Relaxed structures from a DFT study of these cases:
- Al on Ga's site with added H near the interface of amorphous HfO2 on amorphous InGa3Zn2O8
- Al on Ga's site near the interface of amorphous HfO2 on amorphous InGa3Zn2O8

They can include metastable forms and reference structures, such as a clean host or a free molecule. Learned potentials proposed many of the starting structures, and made any amorphous part.

A periodic cell (AlGa29HHf40In10O160Zn20, charge -1), relaxed in r2SCAN:
261
Lattice="11 0 0 0 11 0 0 0 25.96" pbc="T T T"
Ga 0.859 4.834 0.206
O 0.633 1.324 0.361
Ga 1.819 9.338 0.545
O 4.277 10.981 0.642
O 4.515 5.725 0.701
O 0.594 7.986 0.764
O 10.265 5.814 0.946
O 3.465 8.45 0.895
Zn 4.768 1.88 0.993
In 9.723 2.435 1.09
O 7.679 9.96 1.314
Zn 7.28 0.852 1.727
O 1.834 5.494 1.681
O 7.174 5.865 1.704
Zn 7.08 7.968 1.796
In 9.773 9.823 1.836
O 1.02 10.343 1.911
Ga 1.393 1.284 2.124
O 6.226 2.607 2.124
Zn 5.734 4.559 2.123
Ga 4.501 9.768 2.09
O 3.149 2.019 2.161
Ga 0.505 6.766 2.266
O 9.056 7.785 2.303
O 0.577 3.032 2.362
O 9.326 0.861 2.464
O 8.873 3.714 2.539
Ga 8.89 5.595 2.528
In 3.466 6.761 2.467
Zn 2.641 3.829 2.701
O 5.232 8.069 2.847
O 5.756 0.048 2.982
O 1.7 7.855 3.145
O 4.243 4.9 3.367
O 3.325 10.159 3.456
Zn 7.568 2.817 3.644
O 10.585 5.788 3.555
Zn 4.043 0.999 3.7
Ga 1.488 9.659 3.732
Ga 0.169 4.06 3.884
O 1.172 0.754 4.042
O 10.318 9.639 3.98
O 8.158 6.059 4.267
In 10.084 0.79 4.516
In 9.07 7.946 4.489
Ga 6.745 10.65 4.469
O 1.904 4.253 4.554
Ga 5.455 7.88 4.71
O 7.108 8.881 4.669
O 8.008 0.998 4.922
O 3.457 6.89 4.87
O 10.223 2.964 5.02
O 6.582 3.567 5.071
Ga 3.468 5.041 5.17
O 3.697 1.969 5.258
Ga 7.21 5.189 5.538
O 1.623 9.325 5.599
O 5.883 6.431 5.721
O 5.893 0.219 6.003
In 1.908 1.256 6.014
Ga 2.754 8.02 6.125
Zn 5.068 2.905 6.166
O 4.572 8.686 6.348
O 9.725 7.916 6.466
O 10.823 0.337 6.574
Zn 0.01 9.329 6.689
Ga 7.463 1.121 6.771
Ga 10.435 3.397 6.792
O 4.068 4.523 6.86
Ga 4.737 10.377 7.114
O 10.523 5.163 7.238
O 1.073 2.703 7.299
O 7.919 5.191 7.269
O 3.045 0.042 7.418
Zn 5.649 7.226 7.422
O 6.304 2.327 7.581
O 9.088 2.317 7.583
Ga 9.134 6.598 7.609
O 2.032 7.42 7.717
O 8.311 10.764 7.81
Ga 9.931 0.643 8.234
Zn 0.953 5.833 8.211
O 7.406 7.628 8.259
In 7.688 3.616 8.674
O 0.401 9.792 8.682
O 5.763 10.364 8.653
Ga 4.197 4.653 8.787
O 4.548 6.654 8.922
Ga 7.502 9.399 8.858
Ga 2.189 10.337 8.892
Zn 1.743 2.617 9.021
Zn 5.431 1.601 9.202
O 3.759 2.848 9.178
O 10.227 6.872 9.221
Ga 2.828 7.374 9.449
O 2.358 5.446 9.586
O 3.444 9.166 9.597
O 5.998 4.603 9.657
O 1.942 0.751 10.009
Ga 10.76 8.629 10.014
O 9.898 1.012 10.09
O 7.162 2.048 10.092
In 6.346 6.638 10.185
O 8.996 9.31 10.155
O 8.873 4.139 10.47
O 6.462 8.825 10.521
Ga 4.947 9.939 10.466
Ga 9.562 5.855 10.678
O 1.371 7.821 10.695
O 4.865 0.711 10.843
O 1.149 3.12 10.783
Ga 8.268 0.919 11.026
Zn 0.464 0.377 11.157
In 3.293 1.993 11.219
O 8.155 6.84 11.226
Ga 1.836 4.807 11.375
Zn 7.186 3.48 11.532
O 3.536 4.048 11.691
O 10.99 5.309 11.698
Ga 8.01 8.797 11.695
O 5.081 6.75 11.932
O 0.148 9.556 11.944
In 10.251 3.109 11.983
H 4.074 8.42 12.065
O 7.678 10.662 12.238
O 4.452 9.29 12.281
O 8.3 2.094 12.527
Ga 4.723 5.083 12.521
Al 1.107 8.02 12.521
O 10.988 1.286 12.838
O 2.096 6.38 12.832
O 2.854 0.931 12.969
O 6.235 4.167 12.981
Zn 5.894 7.896 13.321
O 1.328 3.724 13.359
O 10.664 7.402 13.416
O 7.721 8.263 13.418
Zn 10.381 10.396 13.493
Zn 3.389 10.196 13.633
O 9.728 4.166 13.809
Hf 0.268 5.49 13.862
O 2.111 8.635 13.979
Hf 7.426 0.818 14.087
Hf 1.559 1.94 14.102
O 4.293 5.265 14.379
Zn 9.03 7.475 14.591
O 5.733 2.029 14.704
Hf 3.154 6.928 14.696
O 8.932 10.687 14.752
O 4.907 7.977 14.94
Hf 5.726 4.02 15.039
O 0.542 10.797 15.075
O 6.114 10.61 15.259
O 8.472 2.141 15.353
O 1.664 5.674 15.373
O 3.04 2.435 15.508
O 3.32 10.55 15.539
O 7.316 5.07 15.58
O 10.073 5.956 15.604
O 0.413 2.192 15.769
Hf 9.122 4.095 15.793
Hf 9.947 0.857 16.12
Hf 4.6 0.991 16.107
O 7.947 7.902 16.161
Hf 1.569 9.471 16.174
Hf 6.162 8.88 16.446
O 2.7 7.692 16.588
O 10.981 8.116 16.694
O 5.401 3.935 17.024
O 10.95 4.125 17.046
Hf 0.676 6.21 17.082
Hf 1.828 2.994 17.154
O 5.463 7.18 17.526
O 10.113 10.389 17.514
O 5.935 1.196 17.612
O 8.429 4.274 17.705
Hf 6.843 5.627 17.798
Hf 9.127 8.504 17.752
O 9.509 1.835 17.895
O 3.488 1.879 17.901
O 4.935 9.701 17.944
O 7.481 9.708 17.91
O 2.132 10.12 17.899
O 2.178 4.836 18.009
Hf 3.678 8.072 18.439
O 1.033 1.793 18.564
O 8.225 6.851 18.675
Hf 5.272 2.842 18.802
Hf 10.046 3.649 18.893
O 10.739 5.771 18.895
O 1.647 7.516 18.971
Hf 6.401 10.946 19.24
Hf 10.067 0.423 19.269
Hf 2.665 0.514 19.334
O 6.057 4.777 19.407
O 10.132 8.441 19.544
O 3.83 6.459 19.678
O 6.915 2.092 19.788
Hf 1.773 5.627 19.923
O 4.622 0.93 19.995
O 3.24 9.416 20.09
O 8.357 10.808 20.128
O 8.834 4.524 20.241
O 0.773 10.79 20.182
O 0.713 3.911 20.311
O 4.183 3.439 20.431
Hf 9.457 6.495 20.442
O 9.84 2.092 20.473
Hf 0.965 8.772 20.521
O 6.138 9.749 20.948
O 2.349 1.628 21.131
Hf 4.737 5.316 21.187
Hf 7.623 3.242 21.29
O 0.408 6.788 21.256
O 8.05 7.684 21.302
Hf 0.541 2.311 21.543
O 2.649 5.578 21.742
Hf 8.112 9.621 21.818
Hf 4.36 9.039 21.869
O 10.276 9.475 21.926
Hf 4.201 2.013 22.012
O 6.641 4.889 21.968
O 5.298 7.176 22.006
O 2.276 8.427 22.152
O 9.142 5.704 22.437
O 6.223 2.127 22.486
O 4.199 10.959 22.507
O 4.244 3.975 22.901
Hf 7.246 6.662 22.939
O 8.692 2.824 22.952
O 0.459 3.494 23.124
Hf 1.621 6.744 23.086
O 0.423 0.936 23.222
O 7.242 8.681 23.499
O 8.68 10.755 23.488
Hf 10.672 10.143 23.748
Hf 9.625 4.408 23.905
O 0.294 8.18 23.941
O 3.157 1.71 24.008
O 4.289 8.918 24.004
Hf 7.095 2.181 24.403
O 5.807 5.954 24.445
O 3.112 6.362 24.384
O 0.311 5.78 24.517
Hf 3.909 10.853 24.552
O 6.059 0.288 24.654
Hf 1.257 2.186 24.66
O 8.507 6.475 24.705
Hf 4.142 4.477 24.801
O 1.907 10.262 24.926
O 8.016 3.895 25.092
Hf 7.498 9.964 25.159
O 5.411 2.979 25.378
Hf 4.646 7.448 25.358
Hf 10.185 7.35 25.405
O 10.663 3.486 25.518
O 2.323 3.823 25.462
O 9.606 9.398 25.507
Zn 7.182 5.462 25.817
O 8.198 1.236 25.858
O 6.311 8.366 25.946

A periodic cell (AlGa29HHf40In10O160Zn20, charge -1), relaxed in r2SCAN:
261
Lattice="11 0 0 0 11 0 0 0 25.96" pbc="T T T"
Ga 0.85 4.833 0.206
O 0.628 1.322 0.359
Ga 1.813 9.334 0.543
O 4.273 10.981 0.637
O 4.511 5.721 0.694
O 0.594 7.976 0.758
O 10.257 5.809 0.947
O 3.46 8.449 0.89
Zn 4.764 1.881 0.993
In 9.718 2.433 1.091
O 7.67 9.962 1.314
Zn 7.274 0.854 1.728
O 1.829 5.49 1.679
O 7.17 5.862 1.703
Zn 7.078 7.966 1.794
In 9.766 9.825 1.838
O 1.012 10.339 1.906
Ga 1.388 1.28 2.124
O 6.22 2.605 2.123
Zn 5.735 4.556 2.129
Ga 4.496 9.767 2.084
O 3.144 2.016 2.16
Ga 0.499 6.762 2.265
O 9.054 7.785 2.296
O 0.571 3.027 2.362
O 9.319 0.86 2.464
O 8.863 3.708 2.537
Ga 8.887 5.587 2.527
In 3.457 6.759 2.464
Zn 2.639 3.827 2.699
O 5.224 8.067 2.835
O 5.748 0.045 2.982
O 1.694 7.853 3.141
O 4.24 4.903 3.363
O 3.316 10.153 3.446
Zn 7.567 2.808 3.647
O 10.583 5.782 3.553
Zn 4.032 0.992 3.699
Ga 1.48 9.655 3.73
Ga 0.171 4.056 3.887
O 1.167 0.747 4.04
O 10.315 9.636 3.977
O 8.162 6.054 4.267
In 10.082 0.788 4.518
O 1.907 4.251 4.55
In 9.069 7.944 4.485
Ga 6.739 10.646 4.469
Ga 5.448 7.881 4.694
O 7.105 8.875 4.656
O 8.005 0.993 4.921
O 3.442 6.89 4.875
O 10.22 2.963 5.022
O 6.577 3.56 5.069
Ga 3.47 5.042 5.169
O 3.691 1.94 5.268
Ga 7.207 5.182 5.532
O 1.621 9.328 5.598
O 5.872 6.42 5.69
O 5.896 0.205 6.01
In 1.907 1.215 6.025
Ga 2.752 8.023 6.136
Zn 5.065 2.884 6.165
O 4.573 8.69 6.334
O 9.732 7.908 6.459
O 10.816 0.328 6.575
Zn 0.013 9.323 6.7
Ga 7.465 1.109 6.772
Ga 10.448 3.388 6.796
O 4.069 4.501 6.848
Ga 4.745 10.367 7.135
O 10.531 5.154 7.248
O 1.083 2.685 7.293
O 7.909 5.197 7.27
O 3.043 0.01 7.433
Zn 5.651 7.238 7.379
O 6.305 2.315 7.581
O 9.097 2.311 7.586
Ga 9.143 6.589 7.598
O 2.032 7.444 7.737
O 8.313 10.759 7.822
Ga 9.935 0.633 8.246
Zn 0.955 5.854 8.218
O 7.396 7.646 8.245
In 7.688 3.601 8.662
O 0.396 9.803 8.694
O 5.753 10.381 8.678
Ga 4.205 4.644 8.773
O 4.551 6.631 8.85
Ga 7.47 9.418 8.875
Ga 2.2 10.317 8.921
Zn 1.756 2.609 9.014
Zn 5.441 1.519 9.196
O 3.774 2.839 9.176
O 10.214 6.874 9.216
Ga 2.852 7.363 9.474
O 2.367 5.447 9.588
O 3.452 9.151 9.643
O 6.01 4.601 9.668
O 1.947 0.751 10.011
Ga 10.755 8.633 10.02
O 9.882 1.007 10.105
O 7.149 2.044 10.09
In 6.373 6.647 10.093
O 8.986 9.294 10.179
O 8.875 4.134 10.46
O 6.452 8.807 10.519
Ga 4.903 9.888 10.635
Ga 9.562 5.852 10.67
O 1.35 7.811 10.692
O 1.142 3.119 10.77
O 4.859 0.694 10.868
Ga 8.245 0.913 11.03
Zn 0.466 0.403 11.164
In 3.308 2.002 11.209
O 8.131 6.803 11.224
Ga 1.833 4.8 11.367
Zn 7.139 3.509 11.491
O 3.533 4.052 11.702
O 10.994 5.315 11.691
O 4.835 6.726 11.652
Ga 7.988 8.737 11.692
In 10.236 3.13 11.969
H 4.653 7.638 12.036
O 0.181 9.583 11.955
O 7.639 10.664 12.248
O 4.526 9.231 12.386
O 8.268 2.121 12.519
Ga 4.675 5.136 12.538
Al 1.118 8.03 12.519
O 10.957 1.313 12.843
O 2.106 6.409 12.845
O 2.813 0.943 12.949
O 6.218 4.253 12.941
O 1.336 3.75 13.347
O 10.647 7.412 13.388
O 7.689 8.266 13.416
Zn 3.339 10.192 13.548
Zn 10.379 10.391 13.493
Zn 5.956 8.993 13.668
O 9.745 4.186 13.808
Hf 0.287 5.522 13.858
O 2.074 8.653 14.023
Hf 7.459 0.892 14.068
Hf 1.536 1.964 14.083
O 4.309 5.315 14.379
Zn 8.985 7.461 14.574
O 5.754 2.05 14.694
Hf 3.185 6.989 14.712
O 8.936 10.724 14.742
Hf 5.756 4.061 15.019
O 4.92 8.013 15.015
O 6.129 10.531 15.133
O 0.54 10.824 15.079
O 8.489 2.175 15.356
O 1.683 5.705 15.373
O 3.035 2.459 15.487
O 3.328 10.576 15.5
O 7.342 5.085 15.58
O 10.087 5.986 15.601
O 0.407 2.222 15.763
Hf 9.157 4.118 15.792
Hf 9.954 0.872 16.121
Hf 4.557 1.038 16.069
O 7.947 7.901 16.184
Hf 1.579 9.493 16.157
Hf 6.157 8.841 16.542
O 2.693 7.701 16.614
O 10.995 8.141 16.701
O 5.41 3.93 16.998
O 10.962 4.151 17.046
Hf 1.828 3.024 17.143
Hf 0.697 6.238 17.08
O 10.112 10.403 17.514
O 5.905 1.163 17.575
O 5.469 7.161 17.562
O 8.445 4.276 17.703
Hf 6.866 5.617 17.805
Hf 9.149 8.511 17.752
O 9.512 1.844 17.899
O 3.486 1.894 17.873
O 7.499 9.722 17.93
O 2.154 10.149 17.882
O 2.184 4.853 18.016
O 4.946 9.672 18.016
Hf 3.658 8.072 18.469
O 1.04 1.83 18.558
O 8.233 6.855 18.679
Hf 5.268 2.838 18.783
Hf 10.059 3.656 18.895
O 10.744 5.782 18.896
O 1.638 7.531 18.987
Hf 6.389 10.948 19.249
Hf 10.044 0.426 19.274
Hf 2.651 0.533 19.322
O 6.062 4.761 19.398
O 10.128 8.454 19.552
O 3.821 6.458 19.689
O 6.908 2.086 19.761
Hf 1.762 5.634 19.931
O 4.609 0.936 19.98
O 3.211 9.423 20.105
O 8.345 10.821 20.147
O 8.834 4.526 20.237
O 0.763 10.805 20.167
O 0.708 3.919 20.321
O 4.185 3.439 20.419
Hf 9.456 6.499 20.444
O 9.836 2.099 20.471
Hf 0.959 8.788 20.541
O 6.13 9.756 20.957
O 2.342 1.636 21.13
Hf 4.73 5.312 21.193
Hf 7.615 3.241 21.274
O 0.403 6.796 21.263
O 8.048 7.689 21.303
Hf 0.533 2.312 21.548
O 2.642 5.579 21.749
Hf 8.106 9.623 21.826
Hf 4.35 9.041 21.875
O 10.279 9.487 21.929
Hf 4.193 2.015 22.007
O 6.638 4.888 21.96
O 5.293 7.177 22.004
O 2.268 8.43 22.168
O 9.137 5.707 22.435
O 6.218 2.124 22.469
O 4.189 10.963 22.504
O 8.682 2.829 22.939
O 4.241 3.975 22.897
Hf 7.242 6.663 22.938
O 0.452 3.497 23.126
Hf 1.612 6.744 23.093
O 0.418 0.938 23.222
O 7.238 8.681 23.502
O 8.677 10.756 23.494
Hf 10.67 10.145 23.758
Hf 9.616 4.409 23.902
O 0.28 8.178 23.943
O 3.15 1.712 24.006
O 4.286 8.921 24.004
Hf 7.09 2.179 24.394
O 5.802 5.952 24.441
O 3.107 6.363 24.385
O 0.301 5.78 24.518
O 6.051 0.289 24.644
Hf 3.901 10.856 24.551
Hf 1.251 2.189 24.661
O 8.499 6.471 24.705
Hf 4.137 4.477 24.803
O 1.898 10.26 24.923
O 8.007 3.892 25.084
Hf 7.491 9.968 25.162
O 5.406 2.976 25.371
Hf 10.173 7.35 25.411
Hf 4.643 7.447 25.357
O 10.655 3.484 25.517
O 2.317 3.825 25.459
O 9.6 9.398 25.512
Zn 7.174 5.457 25.817
O 8.188 1.236 25.853
O 6.307 8.366 25.945

A periodic cell (AlGa29HHf40In10O160Zn20, charge +1), relaxed in r2SCAN:
261
Lattice="11 0 0 0 11 0 0 0 25.96" pbc="T T T"
O 6.284 8.387 0.009
Ga 0.861 4.847 0.188
O 0.628 1.327 0.37
Ga 1.809 9.351 0.545
O 4.513 5.734 0.728
O 4.279 10.976 0.662
O 0.519 8.057 0.831
O 3.443 8.446 0.911
Zn 4.765 1.879 0.973
O 10.269 5.831 0.951
In 9.739 2.421 1.086
O 7.694 9.951 1.327
Zn 7.28 0.84 1.72
O 1.826 5.496 1.682
O 7.175 5.848 1.706
Zn 7.072 7.955 1.784
In 9.785 9.796 1.827
O 1.041 10.357 1.937
Ga 1.403 1.277 2.121
O 6.211 2.602 2.136
Zn 5.701 4.561 2.063
Ga 4.494 9.753 2.091
O 3.155 2.012 2.173
Ga 0.505 6.764 2.273
O 9.022 7.766 2.337
O 0.589 3.013 2.386
O 9.339 0.844 2.472
O 8.9 3.709 2.544
Ga 8.894 5.596 2.518
In 3.465 6.745 2.456
Zn 2.621 3.824 2.695
O 5.222 8.052 2.865
O 5.771 0.033 2.988
O 1.71 7.836 3.168
O 4.238 4.873 3.374
O 3.343 10.146 3.483
Zn 7.547 2.866 3.602
O 10.586 5.782 3.564
Zn 4.061 0.995 3.683
Ga 1.505 9.643 3.731
Ga 0.158 4.05 3.886
O 10.312 9.612 3.992
O 1.17 0.728 4.067
O 8.168 6.02 4.288
In 10.083 0.772 4.5
In 9.058 7.919 4.489
Ga 6.741 10.607 4.47
O 1.893 4.239 4.573
Ga 5.447 7.834 4.715
O 7.094 8.842 4.702
O 3.464 6.857 4.886
O 8.025 0.913 4.952
O 10.228 2.936 5.024
O 6.624 3.51 5.11
Ga 3.47 5.005 5.163
O 3.696 1.931 5.263
Ga 7.215 5.153 5.548
O 1.629 9.307 5.607
O 5.882 6.385 5.726
O 5.874 0.186 5.994
In 1.919 1.188 6.002
Ga 2.75 7.99 6.12
Zn 5.08 2.846 6.159
O 4.569 8.639 6.36
O 9.727 7.868 6.463
O 10.808 0.292 6.57
Zn 0 9.293 6.666
Ga 7.459 1.053 6.767
Ga 10.456 3.342 6.794
O 4.083 4.468 6.847
Ga 4.745 10.324 7.121
O 1.085 2.62 7.284
O 10.509 5.096 7.28
O 7.915 5.161 7.286
Zn 5.645 7.178 7.424
O 3.046 10.99 7.415
O 6.318 2.274 7.576
O 9.101 2.27 7.579
Ga 9.113 6.576 7.617
O 2.025 7.389 7.711
O 8.306 10.709 7.817
Ga 9.923 0.586 8.222
Zn 0.931 5.822 8.208
O 7.391 7.597 8.257
O 5.771 10.337 8.641
In 7.704 3.56 8.66
O 0.402 9.78 8.668
Ga 4.224 4.597 8.765
O 4.531 6.578 8.897
Ga 7.454 9.364 8.877
Ga 2.206 10.273 8.896
Zn 1.807 2.51 8.982
Zn 5.499 1.441 9.168
O 3.785 2.8 9.172
O 10.219 6.866 9.201
Ga 2.82 7.336 9.445
O 6.02 4.557 9.629
O 2.328 5.409 9.576
O 3.473 9.107 9.561
O 2.008 0.7 10.003
Ga 10.743 8.639 10.009
O 9.903 0.939 10.062
O 7.198 1.99 10.063
In 6.304 6.591 10.209
O 8.973 9.259 10.162
O 8.872 4.13 10.445
O 6.433 8.774 10.525
O 0.995 3.018 10.659
Ga 9.57 5.844 10.659
O 1.349 7.859 10.684
Ga 4.864 9.822 10.675
O 4.923 0.645 10.826
Ga 8.291 0.864 11.024
Zn 0.508 0.448 11.153
In 3.388 1.917 11.212
O 8.14 6.79 11.194
Ga 1.757 4.592 11.262
Zn 7.142 3.425 11.492
O 0.037 5.328 11.648
O 3.49 3.983 11.657
Ga 7.981 8.741 11.712
O 4.936 6.655 11.846
O 0.159 9.63 11.945
In 10.174 3.106 11.973
H 3.116 6.793 12.167
O 7.731 10.613 12.244
O 4.441 9.303 12.385
O 8.276 2.072 12.494
Ga 4.681 5.007 12.537
Al 1.106 8.153 12.53
O 2.332 6.576 12.727
O 10.952 1.326 12.813
O 2.794 0.943 12.938
O 6.204 4.115 12.94
O 1.322 3.778 13.246
Zn 5.687 8.048 13.185
O 10.683 7.381 13.308
O 7.595 8.152 13.392
Zn 10.365 10.462 13.488
Zn 3.451 10.228 13.656
O 9.686 4.196 13.762
Hf 0.211 5.497 13.821
Hf 7.4 0.812 14.102
Hf 1.531 1.984 14.076
O 2.042 8.657 14.082
O 4.291 5.291 14.377
Zn 8.889 7.362 14.565
O 5.705 2.049 14.701
Hf 3.21 7.023 14.784
O 8.931 10.697 14.758
Hf 5.745 4.048 15.04
O 4.943 7.999 14.978
O 0.573 10.908 15.06
O 8.435 2.151 15.331
O 1.637 5.742 15.276
O 6.118 10.634 15.269
O 2.98 2.443 15.487
O 7.348 5.08 15.543
O 10.049 5.962 15.544
O 3.316 10.572 15.549
O 0.315 2.326 15.685
Hf 9.14 4.074 15.805
Hf 9.945 0.894 16.107
Hf 4.588 1.017 16.117
O 7.944 7.891 16.188
Hf 1.528 9.521 16.178
Hf 6.184 8.908 16.465
O 2.678 7.712 16.628
O 10.977 8.123 16.677
O 5.404 3.974 17.006
Hf 1.811 3.031 17.136
O 10.953 4.182 17.051
Hf 0.688 6.231 17.053
O 5.463 7.219 17.538
O 10.196 10.415 17.482
O 5.938 1.234 17.606
O 8.436 4.312 17.689
Hf 9.15 8.532 17.748
Hf 6.853 5.68 17.793
O 3.49 1.927 17.885
O 9.501 1.869 17.872
O 7.532 9.771 17.887
O 2.179 10.123 17.903
O 2.183 4.881 17.972
O 4.971 9.739 17.966
O 1.028 1.799 18.505
Hf 3.675 8.13 18.46
O 8.234 6.89 18.685
Hf 5.279 2.881 18.791
Hf 10.048 3.687 18.899
O 10.746 5.816 18.887
O 1.649 7.564 18.995
Hf 10.069 0.448 19.248
Hf 6.412 10.981 19.233
Hf 2.675 0.541 19.32
O 6.061 4.821 19.391
O 10.132 8.486 19.547
O 3.827 6.496 19.674
O 6.919 2.131 19.785
Hf 1.775 5.666 19.912
O 4.628 0.964 19.988
O 3.251 9.462 20.108
O 8.367 10.842 20.133
O 8.84 4.558 20.244
O 0.773 10.83 20.171
O 0.729 3.929 20.286
O 9.861 2.119 20.446
O 4.196 3.47 20.424
Hf 9.46 6.531 20.444
Hf 0.963 8.812 20.534
O 6.144 9.78 20.942
O 2.357 1.653 21.118
Hf 4.737 5.348 21.174
Hf 7.62 3.273 21.29
O 0.406 6.814 21.262
O 8.058 7.713 21.318
Hf 0.551 2.33 21.533
O 2.651 5.604 21.734
Hf 8.106 9.654 21.818
Hf 4.37 9.067 21.872
O 10.279 9.497 21.938
Hf 4.21 2.034 21.998
O 6.637 4.917 21.965
O 5.297 7.201 22.013
O 2.283 8.451 22.157
O 6.229 2.153 22.496
O 9.136 5.724 22.456
O 4.217 10.985 22.519
O 8.708 2.825 22.936
O 4.24 3.989 22.894
Hf 7.239 6.689 22.941
O 0.474 3.506 23.124
Hf 1.627 6.77 23.077
O 0.429 0.952 23.219
O 7.207 8.716 23.497
O 8.672 10.777 23.501
Hf 10.669 10.167 23.753
Hf 9.644 4.402 23.88
O 3.165 1.731 24.019
O 0.318 8.209 23.965
O 4.28 8.936 24.015
Hf 7.106 2.198 24.402
O 3.101 6.365 24.399
O 0.31 5.798 24.517
O 5.793 5.968 24.458
Hf 3.918 10.874 24.556
O 6.064 0.314 24.686
Hf 1.264 2.191 24.66
O 8.481 6.56 24.725
Hf 4.138 4.482 24.784
O 1.913 10.292 24.946
O 8.019 3.928 25.058
Hf 7.493 9.963 25.157
O 5.419 3.001 25.397
Hf 10.186 7.361 25.397
Hf 4.632 7.459 25.35
O 10.666 3.497 25.523
O 2.326 3.829 25.473
O 9.599 9.417 25.513
Zn 7.192 5.486 25.805
O 8.201 1.274 25.89
